Relaxed structures: I4/mmm NbPd3(112) on P63/mmc Mg(10-10)

2 cells of NbPd3(112) on 3 of Mg(10-10), with [1-10] along [0001]; the film is strained by −2.9% and −5.0% in the plane and +3.0% along its normal. The learned potential PET-MAD placed the film on the substrate, for up to three pairs of terminations. DFT then relaxed up to 6 Å on each side of the interface, with the rest of the substrate held and the rest of the film rigid, and the same atoms of each slab alone.

The interface (30 Mg, 12 Nb and 36 Pd atoms), relaxed in r2SCAN+rVV10:
78
Lattice="0 5.2365 0 -9.4253 0 0 0 0 40.32" pbc="T T F"
Mg -6.287 3.925 7.428
Mg -3.146 3.925 7.428
Mg -0.004 3.925 7.428
Mg -7.858 1.307 8.192
Mg -4.717 1.307 8.192
Mg -1.575 1.307 8.192
Mg -7.857 3.926 10.119
Mg -4.716 3.926 10.119
Mg -1.574 3.926 10.119
Mg -6.285 1.31 10.971
Mg -3.144 1.31 10.971
Mg -0.002 1.31 10.971
Mg -6.284 3.927 12.825
Mg -3.142 3.927 12.825
Mg 0 3.927 12.825
Mg -7.854 1.309 13.732
Mg -4.713 1.309 13.732
Mg -1.571 1.309 13.732
Mg -4.75 3.932 15.564
Mg -1.531 3.932 15.57
Mg -7.856 3.931 15.715
Mg -6.259 1.314 16.442
Mg -3.14 1.316 16.359
Mg -0.018 1.315 16.465
Mg -3.155 3.941 18.135
Mg -0.082 3.943 18.643
Mg -6.226 3.944 18.661
Mg -7.792 1.324 19.038
Mg -4.653 1.325 19.047
Mg -1.682 1.325 19.08
Pd -5.629 0.013 21.134
Pd -5.628 2.654 21.131
Nb -3.25 3.953 21.119
Pd -0.854 0.008 21.168
Pd -0.855 2.66 21.162
Pd -3.217 1.335 21.3
Nb -7.957 3.952 21.287
Pd -7.968 1.335 21.491
Nb -1.711 1.335 23.541
Pd -6.434 3.952 23.521
Pd -1.731 3.953 23.488
Pd -4.085 0.023 23.563
Nb -6.399 1.335 23.576
Pd -4.085 2.646 23.562
Pd -8.809 0.019 23.659
Pd -8.809 2.651 23.658
Pd -7.259 0.023 25.913
Pd -2.553 0.022 25.881
Pd -4.897 1.335 25.921
Pd -0.202 1.335 25.946
Pd -7.259 2.647 25.913
Pd -2.554 2.649 25.881
Nb -4.914 3.953 25.909
Nb -0.215 3.953 25.942
Pd -5.76 0.029 28.239
Pd -1.047 0.029 28.239
Nb -8.116 1.335 28.238
Nb -3.403 1.335 28.238
Pd -5.76 2.641 28.24
Pd -1.048 2.641 28.24
Pd -8.118 3.954 28.239
Pd -3.405 3.954 28.239
Pd -8.961 0.019 30.544
Pd -4.248 0.019 30.544
Pd -8.961 2.648 30.542
Pd -4.249 2.648 30.542
Pd -6.619 1.334 30.557
Pd -1.907 1.334 30.557
Nb -6.587 3.951 30.647
Nb -1.874 3.951 30.647
Nb -5.111 1.335 32.724
Nb -0.398 1.335 32.724
Pd -7.434 0.023 32.891
Pd -2.721 0.023 32.891
Pd -7.435 2.65 32.886
Pd -2.722 2.65 32.886
Pd -5.09 3.952 33
Pd -0.377 3.952 33

The strained slab of I4/mmm NbPd3(112) alone (12 Nb and 36 Pd atoms), relaxed in r2SCAN+rVV10:
48
Lattice="0 5.2365 0 -9.4253 0 0 0 0 25.6" pbc="T T F"
Pd -7.969 1.337 6.855
Pd -3.256 1.337 6.855
Pd -5.637 0.039 6.963
Pd -0.924 0.039 6.962
Pd -5.637 2.635 6.962
Pd -0.924 2.635 6.962
Nb -7.977 3.955 7.13
Nb -3.265 3.955 7.13
Nb -6.461 1.337 9.169
Nb -1.748 1.337 9.169
Pd -8.794 0.035 9.326
Pd -4.081 0.035 9.326
Pd -8.794 2.638 9.326
Pd -4.081 2.638 9.326
Pd -6.43 3.955 9.309
Pd -1.717 3.955 9.309
Pd -7.287 0.028 11.625
Pd -2.575 0.028 11.625
Pd -4.942 1.337 11.637
Pd -0.229 1.337 11.637
Pd -7.287 2.645 11.626
Pd -2.575 2.645 11.626
Nb -4.929 3.955 11.656
Nb -0.217 3.955 11.656
Pd -5.792 0.03 13.958
Pd -1.079 0.03 13.958
Nb -8.147 1.337 13.957
Nb -3.434 1.337 13.957
Pd -5.792 2.642 13.959
Pd -1.079 2.642 13.959
Pd -8.149 3.955 13.957
Pd -3.437 3.955 13.957
Pd -8.992 0.021 16.263
Pd -4.28 0.021 16.263
Pd -6.651 1.336 16.276
Pd -1.938 1.336 16.276
Pd -8.993 2.649 16.261
Pd -4.28 2.649 16.261
Nb -6.618 3.953 16.365
Nb -1.906 3.953 16.365
Nb -5.142 1.337 18.442
Nb -0.43 1.337 18.442
Pd -7.465 0.024 18.61
Pd -2.753 0.024 18.61
Pd -7.466 2.651 18.605
Pd -2.754 2.651 18.605
Pd -5.121 3.954 18.719
Pd -0.409 3.954 18.719
